Relaxed crystal structures

La5YO6Te3 (Imm2), relaxed in r2SCAN+rVV10:
{"group": "Imm2", "cell": {"a": 12.247, "b": 4.083, "c": 12.965}, "sites": [["Y", "2a", 0, 0, 0.336], ["La", "4c", 0.3317, 0, 0.3458], ["La", "2a", 0, 0, 0.659], ["La", "4c", 0.3352, 0, 0.6621], ["Te", "2a", 0, 0, 0.0036], ["Te", "4c", 0.3366, 0, 1.0001], ["O", "2b", 0, 0.5, 0.259], ["O", "4c", 0.1609, 0, 0.2551], ["O", "2b", 0, 0.5, 0.7539], ["O", "4c", 0.1684, 0, 0.7527]]}

La4O4TeSe (Cmmm), relaxed in r2SCAN+rVV10:
{"group": "Cmmm", "cell": {"a": 5.749, "b": 12.894, "c": 5.749}, "sites": [["La", "4i", 0, 0.3445, 0], ["La", "4j", 0, 0.1555, 0.5], ["O", "8m", 0.25, 0.25, 0.2501], ["Te", "2a", 0, 0, 0], ["Se", "2c", 0.5, 0, 0.5]]}

La4O2NTe2F (C222), relaxed in r2SCAN:
{"group": "C222", "cell": {"a": 5.887, "b": 13.191, "c": 5.886}, "sites": [["La", "8l", 0.2347, 0.0925, 0.2346], ["N", "2a", 0, 0, 0], ["O", "2b", 0, 0.5, 0], ["F", "2c", 0.5, 0, 0.5], ["O", "2d", 0, 0, 0.5], ["Te", "4k", 0.25, 0.25, 0.749]]}

La4SbO3SeF (P2), relaxed in r2SCAN:
{"group": "P2", "cell": {"a": 5.753, "b": 5.765, "c": 7.117, "beta": 114.59}, "sites": [["La", "2e", 0.3649, 0.262, 0.2025], ["La", "2e", 0.8413, 0.7408, 0.1978], ["F", "1a", 0, 0.0042, 0], ["O", "1a", 0, 0.4955, 0], ["O", "1c", 0.5, 0.0041, 0], ["O", "1c", 0.5, 0.4991, 0], ["Sb", "1d", 0.5, 0.757, 0.5], ["Se", "1b", 0, 0.2578, 0.5]]}

La7AcO8Te2Se2 (Amm2), relaxed in r2SCAN+rVV10:
{"group": "Amm2", "cell": {"a": 11.531, "b": 5.779, "c": 12.959}, "sites": [["Ac", "2a", 0, 0, 0.3527], ["La", "2a", 0, 0, 0.6587], ["La", "2b", 0.5, 0, 0.3437], ["La", "2b", 0.5, 0, 0.655], ["La", "4c", 0.2504, 0, 0.1562], ["La", "4c", 0.2521, 0, 0.8435], ["O", "8f", 0.127, 0.2524, 0.2501], ["O", "8f", 0.3757, 0.2498, 0.2496], ["Te", "2a", 0, 0, 0.0043], ["Te", "2b", 0.5, 0, -0.0001], ["Se", "4c", 0.2526, 0, 0.5007]]}

La4SbO4Cl (Cmmm), relaxed in r2SCAN:
{"group": "Cmmm", "cell": {"a": 5.78, "b": 13.048, "c": 5.801}, "sites": [["La", "4i", 0, 0.3403, 0], ["La", "4j", 0, 0.1553, 0.5], ["O", "8m", 0.25, 0.25, 0.2554], ["Sb", "2a", 0, 0, 0], ["Cl", "2c", 0.5, 0, 0.5]]}

La3SbO3 (Fmmm), relaxed in r2SCAN:
{"group": "Fmmm", "cell": {"a": 17.475, "b": 5.768, "c": 13.51}, "sites": [["La", "8i", 0, 0, 0.3383], ["La", "16n", 0.3309, 0, 0.34], ["O", "16l", 0.0824, 0.25, 0.25], ["O", "8f", 0.25, 0.25, 0.25], ["Sb", "8g", 0.3473, 0, 0]]}

La8As2O8Se (C2/m), relaxed in r2SCAN+rVV10:
{"group": "C2/m", "cell": {"a": 11.383, "b": 11.392, "c": 7.057, "beta": 114.65}, "sites": [["La", "4i", 0.329, 0, 0.2895], ["La", "4i", 0.8207, 0, 0.3185], ["La", "8j", 0.0765, 0.2583, 0.3116], ["O", "4h", 0, 0.1247, 0.5], ["O", "4h", 0, 0.3794, 0.5], ["O", "8j", 0.2456, 0.1227, 0.4793], ["As", "4e", 0.25, 0.25, 0], ["Se", "2b", 0, 0.5, 0]]}

La16As2O16Te3Se2 (Immm), relaxed in r2SCAN+rVV10:
{"group": "Immm", "cell": {"a": 22.983, "b": 5.723, "c": 12.993}, "sites": [["La", "4j", 0.5, 0, 0.3408], ["La", "8m", 0.1261, 0, 0.1577], ["La", "8m", 0.2512, 0, 0.3451], ["La", "8m", 0.3751, 0, 0.1556], ["La", "4i", 0, 0, 0.348], ["O", "16o", 0.0621, 0.2455, 0.2516], ["O", "16o", 0.1879, 0.2495, 0.2521], ["As", "4f", 0.11, 0.5, 0], ["Te", "4e", 0.2486, 0, 0], ["Se", "4f", 0.3742, 0.5, 0], ["Te", "2b", 0, 0.5, 0.5]]}

La16As2O16Te3Se2 (C2/m), relaxed in r2SCAN+rVV10:
{"group": "C2/m", "cell": {"a": 13.539, "b": 4.078, "c": 32.495, "beta": 107.93}, "sites": [["La", "4i", 0.6353, 0, 0.0866], ["La", "4i", 0.6494, 0, 0.2062], ["La", "4i", 0.6495, 0, 0.3325], ["La", "4i", 0.6564, 0, 0.4563], ["La", "4i", 0.6557, 0, 0.5829], ["La", "4i", 0.6627, 0, 0.7068], ["La", "4i", 0.6617, 0, 0.8335], ["La", "4i", 0.6769, 0, 0.9518], ["O", "4i", 0.226, 0, 0.0943], ["O", "4i", 0.2442, 0, 0.2186], ["O", "4i", 0.2442, 0, 0.3438], ["O", "4i", 0.2505, 0, 0.4684], ["O", "4i", 0.2504, 0, 0.5941], ["O", "4i", 0.2565, 0, 0.7185], ["O", "4i", 0.2567, 0, 0.8432], ["O", "4i", 0.2852, 0, 0.9721], ["As", "4i", -0.021, 0, 0.114], ["Te", "4i", -0.0063, 0, 0.2486], ["Se", "4i", -0.0028, 0, 0.3746], ["Te", "2c", 0, 0, 0.5]]}

La16As2O16Te3Se2 (C2/m), relaxed in r2SCAN+rVV10:
{"group": "C2/m", "cell": {"a": 14.191, "b": 8.214, "c": 14.626, "beta": 90.08}, "sites": [["La", "4i", 0.1728, 0, 0.1412], ["La", "4i", 0.669, 0, 0.1343], ["La", "8j", 0.4129, 0.2438, 0.1439], ["La", "4i", 0.8353, 0, 0.3475], ["La", "4i", 0.3331, 0, 0.3504], ["La", "8j", 0.0824, 0.2471, 0.3452], ["O", "4i", 0.168, 0, 0.3056], ["O", "4i", 0.6669, 0, 0.301], ["O", "8j", 0.4154, 0.2484, 0.3066], ["O", "4i", 0.8413, 0, 0.1831], ["O", "4i", 0.3349, 0, 0.1871], ["O", "8j", 0.0776, 0.2385, 0.1806], ["As", "4e", 0.25, 0.25, 0], ["Se", "2b", 0, 0.5, 0], ["Se", "2c", 0, 0, 0.5], ["Te", "2d", 0, 0.5, 0.5], ["Te", "4f", 0.25, 0.25, 0.5]]}
